Relaxed surfaces of Tb3Ni4As4 (Immm)

Miller indices refer to the conventional cell with roughly a = 4.0 Å, b = 4.1 Å, c = 23.9 Å. A slab's termination, or an adsorbate's site, needn't be the most stable one. Unless it was free, the lattice is the bulk crystal's, which may come from another functional.

A (001) slab (8 As, 8 Ni and 6 Tb atoms), relaxed in r2SCAN:
22
Lattice="4.0189 0 0 0 7.9052 0 0 0 27.2189" pbc="T T F"
Tb 0 0.007 8.101
As 2.009 1.906 8.871
As 2.009 5.987 8.898
Ni 0 1.981 10.019
Ni 0 5.913 9.993
Tb 2.009 3.923 11.128
Tb 2.009 0.018 11.265
As 0 2.016 12.323
As 0 5.888 12.284
Ni 2.009 5.909 13.537
Ni 2.009 1.998 13.629
Ni 0 7.884 13.59
Ni 0 3.973 13.682
As 2.009 3.994 14.935
As 2.009 7.866 14.896
Tb 0 1.958 15.954
Tb 0 5.958 16.091
Ni 2.009 3.969 17.226
Ni 2.009 7.9 17.2
As 0 0.071 18.348
As 0 3.894 18.321
Tb 2.009 1.969 19.118

A (001) slab with C added as an adsorbate (16 As, 1 C, 16 Ni and 12 Tb atoms), relaxed in r2SCAN with the first 26 atoms held:
45
Lattice="-8.0378 0 0 -4.0189 -7.9052 0 0 0 27.2189" pbc="T T F"
Tb -8.038 -7.898 6.851
Tb -4.019 -7.898 6.851
As -10.047 -5.999 7.621
As -6.028 -5.999 7.621
As -6.028 -1.918 7.648
As -2.009 -1.918 7.648
Ni -8.038 -1.992 8.743
Ni -4.019 -1.992 8.743
Ni -8.038 -5.924 8.769
Ni -4.019 -5.924 8.769
Tb -10.047 -3.982 9.878
Tb -6.028 -3.982 9.878
Tb -10.047 -7.887 10.015
Tb -6.028 -7.887 10.015
As -8.038 -2.017 11.034
As -4.019 -2.017 11.034
As -8.038 -5.889 11.073
As -4.019 -5.889 11.073
Ni -6.028 -1.997 12.287
Ni -2.009 -1.997 12.287
Ni -8.038 -0.022 12.34
Ni -4.019 -0.022 12.34
Ni -10.047 -5.907 12.379
Ni -6.028 -5.907 12.379
Ni -8.038 -3.932 12.432
Ni -4.019 -3.932 12.432
As -6.028 -0.01 13.632
As -2.009 -0.018 13.636
As -6.028 -3.936 13.674
As -2.009 -3.932 13.672
Tb -8.037 -5.946 14.742
Tb -4.02 -5.946 14.741
Tb -8.102 -1.962 14.783
Tb -3.954 -1.962 14.783
Ni -6.028 -7.88 15.939
Ni -10.047 -3.975 15.965
Ni -6.028 -0.259 16.033
Ni -6.028 -3.676 16.065
C -6.028 -1.967 16.159
As -7.988 -7.801 17.138
As -4.068 -7.799 17.138
As -8.084 -4.065 17.128
As -3.973 -4.066 17.129
Tb -10.046 -5.991 17.904
Tb -6.029 -5.886 17.904

A (001) slab with CH3 added as an adsorbate (16 As, 1 C, 3 H, 16 Ni and 12 Tb atoms), relaxed in r2SCAN with the first 26 atoms held:
48
Lattice="-8.0378 0 0 -4.0189 -7.9052 0 0 0 27.2189" pbc="T T F"
Tb -8.038 -7.898 6.851
Tb -4.019 -7.898 6.851
As -10.047 -5.999 7.621
As -6.028 -5.999 7.621
As -6.028 -1.918 7.648
As -2.009 -1.918 7.648
Ni -8.038 -1.992 8.743
Ni -4.019 -1.992 8.743
Ni -8.038 -5.924 8.769
Ni -4.019 -5.924 8.769
Tb -10.047 -3.982 9.878
Tb -6.028 -3.982 9.878
Tb -10.047 -7.887 10.015
Tb -6.028 -7.887 10.015
As -8.038 -2.017 11.034
As -4.019 -2.017 11.034
As -8.038 -5.889 11.073
As -4.019 -5.889 11.073
Ni -6.028 -1.997 12.287
Ni -2.009 -1.997 12.287
Ni -8.038 -0.022 12.34
Ni -4.019 -0.022 12.34
Ni -10.047 -5.907 12.379
Ni -6.028 -5.907 12.379
Ni -8.038 -3.932 12.432
Ni -4.019 -3.932 12.432
As -6.025 -0.037 13.643
As -2.012 -0.037 13.643
As -6.028 -3.916 13.684
As -2.009 -3.916 13.684
Tb -8.037 -5.945 14.72
Tb -4.019 -5.944 14.684
Tb -8.038 -1.976 14.811
Tb -4.019 -1.929 14.814
Ni -10.004 -3.933 15.984
Ni -6.073 -3.932 15.984
Ni -5.984 -0.008 15.957
Ni -2.055 -0.008 15.956
As -4.02 -3.959 16.942
As -4.019 -7.894 16.959
As -8.039 -7.702 17.129
As -8.039 -4.135 17.112
Tb -10.286 -5.941 18.041
Tb -5.79 -5.942 18.049
C -4.091 -5.918 19.947
H -4.649 -6.783 20.349
H -4.575 -5.011 20.349
H -3.158 -5.964 20.537

A (001) slab with CH3 added as an adsorbate (16 As, 1 C, 3 H, 16 Ni and 12 Tb atoms), relaxed in r2SCAN with the first 26 atoms held:
48
Lattice="-8.0378 0 0 -4.0189 -7.9052 0 0 0 27.2189" pbc="T T F"
Tb -8.038 -7.898 6.851
Tb -4.019 -7.898 6.851
As -10.047 -5.999 7.621
As -6.028 -5.999 7.621
As -6.028 -1.918 7.648
As -2.009 -1.918 7.648
Ni -8.038 -1.992 8.743
Ni -4.019 -1.992 8.743
Ni -8.038 -5.924 8.769
Ni -4.019 -5.924 8.769
Tb -10.047 -3.982 9.878
Tb -6.028 -3.982 9.878
Tb -10.047 -7.887 10.015
Tb -6.028 -7.887 10.015
As -8.038 -2.017 11.034
As -4.019 -2.017 11.034
As -8.038 -5.889 11.073
As -4.019 -5.889 11.073
Ni -6.028 -1.997 12.287
Ni -2.009 -1.997 12.287
Ni -8.038 -0.022 12.34
Ni -4.019 -0.022 12.34
Ni -10.047 -5.907 12.379
Ni -6.028 -5.907 12.379
Ni -8.038 -3.932 12.432
Ni -4.019 -3.932 12.432
As -6.029 -0.037 13.639
As -2.009 -0.04 13.639
As -6.028 -3.915 13.68
As -2.01 -3.916 13.68
Tb -8.044 -5.946 14.705
Tb -4.014 -5.947 14.708
Tb -8.037 -1.948 14.842
Tb -4.02 -1.949 14.842
Ni -6.032 -0.037 15.947
Ni -2.009 -0.009 15.945
Ni -6.028 -3.937 15.973
Ni -2.013 -3.902 15.974
As -8.038 -4.026 17.035
As -4.023 -4.028 17.043
As -8.037 -7.815 17.059
As -4.023 -7.813 17.067
Tb -6.035 -5.943 17.917
Tb -10.04 -5.94 18.088
C -9.974 -5.959 20.469
H -10.07 -6.97 20.881
H -9.041 -5.541 20.871
H -2.743 -5.354 20.902

A (107) slab (16 As, 16 Ni and 12 Tb atoms), relaxed in r2SCAN:
44
Lattice="4.0189 0 0 -2.0094 18.2083 0 0 0 24.3368" pbc="T T F"
As 0 1.26 7.831
Ni 0 3.587 8.018
As 0 9.903 8.022
As 0 14.351 8.05
Tb 0 6.921 8.232
Ni 2.009 9.076 8.223
As 2.009 4.728 8.349
Tb 2.009 12.195 8.509
Tb 0 17.397 8.486
Ni 2.009 2.202 8.774
Ni 2.009 15.137 8.84
Ni 0 0.904 10.15
Ni 2.009 6.219 10.208
As 2.009 16.718 10.531
Tb 0 3.91 10.636
As 0 11.462 10.686
Tb 2.009 9.201 10.944
As 0 6.844 11.106
Tb 0 14.488 11.058
As 2.009 1.67 11.167
Ni 2.009 12.172 11.468
Ni 0 17.508 11.523
Ni 2.009 16.096 12.814
Ni 2.009 3.223 12.869
As 0 8.551 13.23
As 2.009 13.725 13.17
Tb 0 0.907 13.279
Tb 2.009 6.194 13.393
As 0 3.933 13.65
Tb 0 11.485 13.701
As 0 16.885 13.806
Ni 2.009 9.176 14.128
Ni 0 14.491 14.187
Ni 2.009 0.258 15.497
Ni 2.009 13.193 15.563
Tb 2.009 3.2 15.828
Tb 2.009 16.207 15.851
As 2.009 10.667 15.988
Ni 2.009 6.319 16.114
Tb 0 8.474 16.105
As 0 1.044 16.287
As 0 5.492 16.315
Ni 0 11.808 16.319
As 0 14.135 16.506

A (107) slab with C added as an adsorbate (32 As, 1 C, 32 Ni and 24 Tb atoms), relaxed in r2SCAN with the first 44 atoms held:
89
Lattice="8.0378 0 0 -2.0094 18.2083 0 0 0 24.3368" pbc="T T F"
As 0 1.26 6.581
As 4.019 1.26 6.581
Ni 0 3.587 6.768
Ni 4.019 3.587 6.768
As 0 9.903 6.772
As 4.019 9.903 6.772
As 0 14.351 6.8
As 4.019 14.351 6.8
Tb 0 6.921 6.982
Tb 4.019 6.921 6.982
Ni 2.009 9.076 6.973
Ni 6.028 9.076 6.973
As 2.009 4.728 7.099
As 6.028 4.728 7.099
Tb 0 17.397 7.236
Tb 4.019 17.397 7.236
Tb 2.009 12.195 7.259
Tb 6.028 12.195 7.259
Ni 2.009 2.202 7.524
Ni 6.028 2.202 7.524
Ni 2.009 15.137 7.59
Ni 6.028 15.137 7.59
Ni 0 0.904 8.9
Ni 4.019 0.904 8.9
Ni 2.009 6.219 8.958
Ni 6.028 6.219 8.958
As 2.009 16.718 9.281
As 6.028 16.718 9.281
Tb 0 3.91 9.386
Tb 4.019 3.91 9.386
As 0 11.462 9.436
As 4.019 11.462 9.436
Tb 2.009 9.201 9.694
Tb 6.028 9.201 9.694
Tb 0 14.488 9.808
Tb 4.019 14.488 9.808
As 2.009 1.67 9.917
As 6.028 1.67 9.917
As 0 6.844 9.856
As 4.019 6.844 9.856
Ni 2.009 12.172 10.218
Ni 6.028 12.172 10.218
Ni 0 17.508 10.273
Ni 4.019 17.508 10.273
Ni 2.008 3.237 11.594
Ni 6.03 3.237 11.593
Ni 2.012 16.093 11.558
Ni 6.027 16.096 11.56
As 2.011 13.73 11.918
As 6.027 13.732 11.917
Tb 0.001 0.917 12.011
Tb 4.019 0.91 12.026
As 4.019 8.523 11.991
As 0 8.558 11.96
Tb 2.001 6.19 12.192
Tb 6.036 6.19 12.191
As 4.019 3.93 12.383
As 0 3.952 12.445
Tb 0.001 11.501 12.436
Tb 4.019 11.486 12.441
As 0.001 16.874 12.547
As 4.019 16.88 12.549
Ni 2.013 9.241 12.829
Ni 6.025 9.239 12.827
Ni 4.018 14.486 12.945
Ni 0 14.475 12.952
Ni 2.016 0.231 14.248
Ni 6.023 0.233 14.25
Ni 2.011 13.208 14.315
Ni 6.027 13.208 14.31
Tb 2.013 3.179 14.589
Tb 6.027 3.18 14.589
Tb 2.009 16.2 14.603
Tb 6.03 16.179 14.597
As 2.035 10.694 14.719
As 6.003 10.69 14.718
Tb 4.019 8.396 14.827
Tb 0.002 8.647 14.827
As 0.001 0.969 15.001
As 4.019 1.013 15.038
Ni 1.816 6.187 15.009
Ni 6.231 6.187 15.008
C 0.005 6.268 14.986
Ni -0.002 11.821 15.048
As 4.023 5.469 15.097
Ni 4.021 11.827 15.065
As 0.005 14.138 15.274
As 4.015 14.143 15.266
As 0.004 4.783 16.207

A (107) slab with C added as an adsorbate (32 As, 1 C, 32 Ni and 24 Tb atoms), relaxed in r2SCAN with the first 44 atoms held:
89
Lattice="8.0378 0 0 -2.0094 18.2083 0 0 0 24.3368" pbc="T T F"
As 0 1.26 6.581
As 4.019 1.26 6.581
Ni 0 3.587 6.768
Ni 4.019 3.587 6.768
As 0 9.903 6.772
As 4.019 9.903 6.772
As 0 14.351 6.8
As 4.019 14.351 6.8
Tb 0 6.921 6.982
Tb 4.019 6.921 6.982
Ni 2.009 9.076 6.973
Ni 6.028 9.076 6.973
As 2.009 4.728 7.099
As 6.028 4.728 7.099
Tb 0 17.397 7.236
Tb 4.019 17.397 7.236
Tb 2.009 12.195 7.259
Tb 6.028 12.195 7.259
Ni 2.009 2.202 7.524
Ni 6.028 2.202 7.524
Ni 2.009 15.137 7.59
Ni 6.028 15.137 7.59
Ni 0 0.904 8.9
Ni 4.019 0.904 8.9
Ni 2.009 6.219 8.958
Ni 6.028 6.219 8.958
As 2.009 16.718 9.281
As 6.028 16.718 9.281
Tb 0 3.91 9.386
Tb 4.019 3.91 9.386
As 0 11.462 9.436
As 4.019 11.462 9.436
Tb 2.009 9.201 9.694
Tb 6.028 9.201 9.694
Tb 0 14.488 9.808
Tb 4.019 14.488 9.808
As 2.009 1.67 9.917
As 6.028 1.67 9.917
As 0 6.844 9.856
As 4.019 6.844 9.856
Ni 2.009 12.172 10.218
Ni 6.028 12.172 10.218
Ni 0 17.508 10.273
Ni 4.019 17.508 10.273
Ni 2.01 3.221 11.618
Ni 6.028 3.215 11.621
Ni 2.008 16.072 11.579
Ni 6.035 16.071 11.579
As 2.035 13.716 11.936
As 6 13.717 11.927
Tb 0.015 0.912 12.027
Tb 4.007 0.912 12.026
As -0.003 8.537 11.981
As 4.015 8.546 11.974
Tb 2.011 6.176 12.135
Tb 6.024 6.174 12.131
As 0 3.931 12.399
As 4.019 3.93 12.398
Tb 0.004 11.452 12.404
Tb 4.011 11.503 12.506
As 4.024 16.942 12.522
As 0.003 16.893 12.551
Ni 4.024 14.61 12.815
Ni 2.011 9.172 12.879
Ni 6.02 9.153 12.891
Ni -0.007 14.453 13.068
Ni 2.013 0.27 14.238
Ni 6.031 0.284 14.231
Ni 6.122 13.04 14.368
C -0.025 13.107 14.36
Ni 1.871 13.065 14.438
Tb 2.004 3.164 14.581
Tb 6.033 3.18 14.581
Tb 2.082 16.274 14.572
Tb 5.969 16.251 14.573
Tb -0.001 8.345 14.83
Tb 4.007 8.356 14.85
As 2.053 10.527 14.818
As 5.964 10.517 14.822
Ni 2.006 6.236 14.889
Ni 6.027 6.252 14.874
As 0.003 1.031 15.053
As 4.021 1.042 15.051
As -0.005 5.415 15.104
As 4.019 5.413 15.062
Ni -0.015 11.458 15.122
Ni 4.01 11.734 15.132
As 4.009 14.04 15.131
As 0.036 14.527 15.704

A (107) slab with C added as an adsorbate (32 As, 1 C, 32 Ni and 24 Tb atoms), relaxed in r2SCAN with the first 44 atoms held:
89
Lattice="8.0378 0 0 -2.0094 18.2083 0 0 0 24.3368" pbc="T T F"
As 0 1.26 6.581
As 4.019 1.26 6.581
Ni 0 3.587 6.768
Ni 4.019 3.587 6.768
As 0 9.903 6.772
As 4.019 9.903 6.772
As 0 14.351 6.8
As 4.019 14.351 6.8
Tb 0 6.921 6.982
Tb 4.019 6.921 6.982
Ni 2.009 9.076 6.973
Ni 6.028 9.076 6.973
As 2.009 4.728 7.099
As 6.028 4.728 7.099
Tb 0 17.397 7.236
Tb 4.019 17.397 7.236
Tb 2.009 12.195 7.259
Tb 6.028 12.195 7.259
Ni 2.009 2.202 7.524
Ni 6.028 2.202 7.524
Ni 2.009 15.137 7.59
Ni 6.028 15.137 7.59
Ni 0 0.904 8.9
Ni 4.019 0.904 8.9
Ni 2.009 6.219 8.958
Ni 6.028 6.219 8.958
As 2.009 16.718 9.281
As 6.028 16.718 9.281
Tb 0 3.91 9.386
Tb 4.019 3.91 9.386
As 0 11.462 9.436
As 4.019 11.462 9.436
Tb 2.009 9.201 9.694
Tb 6.028 9.201 9.694
Tb 0 14.488 9.808
Tb 4.019 14.488 9.808
As 2.009 1.67 9.917
As 6.028 1.67 9.917
As 0 6.844 9.856
As 4.019 6.844 9.856
Ni 2.009 12.172 10.218
Ni 6.028 12.172 10.218
Ni 0 17.508 10.273
Ni 4.019 17.508 10.273
Ni 2.009 3.202 11.633
Ni 2.01 16.09 11.556
Ni 6.027 16.084 11.558
Ni 6.028 3.219 11.65
As 2.009 13.727 11.914
As 6.028 13.716 11.924
Tb -0.003 0.905 12.026
Tb 4.021 0.904 12.026
As -0.027 8.551 11.984
As 4.045 8.552 11.984
Tb 2.009 6.177 12.152
Tb 6.028 6.178 12.186
As 0.007 3.949 12.421
As 4.012 3.949 12.42
Tb 0.017 11.489 12.451
Tb 4.002 11.489 12.45
As -0.001 16.872 12.544
As 4.019 16.872 12.547
Ni 6.028 9.271 12.826
Ni 0.001 14.491 12.926
Ni 4.017 14.49 12.926
Ni 2.01 9.063 12.977
Ni 2.009 0.215 14.247
Ni 6.028 0.209 14.254
C 2.009 7.741 14.253
Ni 2.009 13.191 14.316
Ni 6.029 13.175 14.314
Tb 2.009 3.129 14.61
Tb 6.028 3.1 14.585
Tb 2.009 16.192 14.586
Tb 6.028 16.187 14.585
As 6.028 10.693 14.727
As 2.009 10.753 14.709
Tb -0.112 8.449 14.943
Tb 4.131 8.448 14.942
As 0.002 0.986 15.043
As 4.016 0.987 15.044
Ni 2.009 6.188 15.017
Ni 6.027 6.188 15.057
Ni -0.005 11.794 15.095
Ni 4.024 11.795 15.093
As -0.006 14.113 15.245
As 4.024 14.115 15.246
As -0.025 5.299 15.262
As 4.042 5.297 15.261

A (107) slab (32 As, 32 Ni and 24 Tb atoms), relaxed in r2SCAN with the first 44 atoms held:
88
Lattice="8.0378 0 0 -2.0094 18.2083 0 0 0 24.3368" pbc="T T F"
As 0 1.26 6.581
As 4.019 1.26 6.581
Ni 0 3.587 6.768
Ni 4.019 3.587 6.768
As 0 9.903 6.772
As 4.019 9.903 6.772
As 0 14.351 6.8
As 4.019 14.351 6.8
Tb 0 6.921 6.982
Tb 4.019 6.921 6.982
Ni 2.009 9.076 6.973
Ni 6.028 9.076 6.973
As 2.009 4.728 7.099
As 6.028 4.728 7.099
Tb 0 17.397 7.236
Tb 4.019 17.397 7.236
Tb 2.009 12.195 7.259
Tb 6.028 12.195 7.259
Ni 2.009 2.202 7.524
Ni 6.028 2.202 7.524
Ni 2.009 15.137 7.59
Ni 6.028 15.137 7.59
Ni 0 0.904 8.9
Ni 4.019 0.904 8.9
Ni 2.009 6.219 8.958
Ni 6.028 6.219 8.958
As 2.009 16.718 9.281
As 6.028 16.718 9.281
Tb 0 3.91 9.386
Tb 4.019 3.91 9.386
As 0 11.462 9.436
As 4.019 11.462 9.436
Tb 2.009 9.201 9.694
Tb 6.028 9.201 9.694
Tb 0 14.488 9.808
Tb 4.019 14.488 9.808
As 2.009 1.67 9.917
As 6.028 1.67 9.917
As 0 6.844 9.856
As 4.019 6.844 9.856
Ni 2.009 12.172 10.218
Ni 6.028 12.172 10.218
Ni 0 17.508 10.273
Ni 4.019 17.508 10.273
Ni 2.009 3.219 11.62
Ni 6.028 3.219 11.62
Ni 2.009 16.093 11.563
Ni 6.028 16.093 11.564
As 2.009 13.722 11.921
As 6.029 13.722 11.921
Tb 0 0.903 12.029
Tb 4.019 0.902 12.031
As -0.001 8.545 11.979
As 4.018 8.548 11.976
Tb 2.009 6.189 12.14
Tb 6.028 6.189 12.14
As 0 3.931 12.402
As 4.019 3.929 12.399
Tb 0 11.476 12.449
Tb 4.019 11.479 12.449
As 0 16.881 12.556
As 4.018 16.881 12.556
Ni 2.009 9.168 12.882
Ni 6.027 9.167 12.881
Ni 0 14.488 12.937
Ni 4.019 14.487 12.938
Ni 2.01 0.253 14.248
Ni 6.027 0.252 14.248
Ni 2.009 13.191 14.311
Ni 6.028 13.19 14.311
Tb 2.006 3.196 14.578
Tb 6.032 3.196 14.579
Tb 2.009 16.206 14.604
Tb 6.028 16.204 14.603
As 2.009 10.662 14.74
As 6.028 10.661 14.739
Ni 2.01 6.313 14.863
Ni 6.027 6.313 14.863
Tb 0 8.47 14.856
Tb 4.018 8.47 14.852
As -0.001 1.038 15.039
As 4.019 1.041 15.04
As -0.001 5.494 15.082
As 4.018 5.484 15.052
Ni -0.001 11.803 15.066
Ni 4.019 11.803 15.067
As 0 14.13 15.255
As 4.018 14.13 15.255

A (107) slab with CH3 added as an adsorbate (32 As, 1 C, 3 H, 32 Ni and 24 Tb atoms), relaxed in r2SCAN with the first 44 atoms held:
92
Lattice="8.0378 0 0 -2.0094 18.2083 0 0 0 24.3368" pbc="T T F"
As 0 1.26 6.581
As 4.019 1.26 6.581
Ni 0 3.587 6.768
Ni 4.019 3.587 6.768
As 0 9.903 6.772
As 4.019 9.903 6.772
As 0 14.351 6.8
As 4.019 14.351 6.8
Tb 0 6.921 6.982
Tb 4.019 6.921 6.982
Ni 2.009 9.076 6.973
Ni 6.028 9.076 6.973
As 2.009 4.728 7.099
As 6.028 4.728 7.099
Tb 0 17.397 7.236
Tb 4.019 17.397 7.236
Tb 2.009 12.195 7.259
Tb 6.028 12.195 7.259
Ni 2.009 2.202 7.524
Ni 6.028 2.202 7.524
Ni 2.009 15.137 7.59
Ni 6.028 15.137 7.59
Ni 0 0.904 8.9
Ni 4.019 0.904 8.9
Ni 2.009 6.219 8.958
Ni 6.028 6.219 8.958
As 2.009 16.718 9.281
As 6.028 16.718 9.281
Tb 0 3.91 9.386
Tb 4.019 3.91 9.386
As 0 11.462 9.436
As 4.019 11.462 9.436
Tb 2.009 9.201 9.694
Tb 6.028 9.201 9.694
Tb 0 14.488 9.808
Tb 4.019 14.488 9.808
As 2.009 1.67 9.917
As 6.028 1.67 9.917
As 0 6.844 9.856
As 4.019 6.844 9.856
Ni 2.009 12.172 10.218
Ni 6.028 12.172 10.218
Ni 0 17.508 10.273
Ni 4.019 17.508 10.273
Ni 2.01 3.23 11.621
Ni 6.028 3.212 11.638
Ni 2.011 16.086 11.558
Ni 6.026 16.089 11.559
As 2.01 13.722 11.918
As 6.028 13.722 11.922
Tb 0.002 0.888 12.024
Tb 4.017 0.889 12.024
As 0.002 8.524 11.978
As 4.016 8.524 11.978
Tb 6.028 6.179 12.126
Tb 2.009 6.189 12.174
As 0.001 3.927 12.403
As 4.019 3.928 12.403
Tb -0.016 11.476 12.437
Tb 4.035 11.476 12.437
As 0.001 16.863 12.552
As 4.017 16.869 12.554
Ni 2.01 9.236 12.766
Ni 6.028 9.152 12.844
Ni 0.002 14.471 12.941
Ni 4.018 14.476 12.94
Ni 2.009 0.221 14.249
Ni 6.028 0.224 14.251
Ni 2.009 13.168 14.313
Ni 6.028 13.164 14.309
Tb 6.028 3.148 14.57
Tb 2.01 3.159 14.573
As 2.009 10.69 14.633
Tb 2.009 16.175 14.597
Tb 6.029 16.174 14.594
As 6.028 10.603 14.722
Ni 6.029 6.295 14.799
As 0 5.397 14.884
As 4.019 5.397 14.886
Tb 0.072 8.414 14.876
Tb 3.946 8.414 14.875
As 0.002 1.008 15.035
As 4.017 1.008 15.036
Ni 2.009 6.357 15.119
Ni -0.018 11.772 15.063
Ni 4.036 11.772 15.063
As -0.001 14.1 15.254
As 4.019 14.101 15.254
C 2.009 7.648 16.676
H 1.162 8.286 17.015
H 2.866 8.271 17.019
H 2.002 6.819 17.394
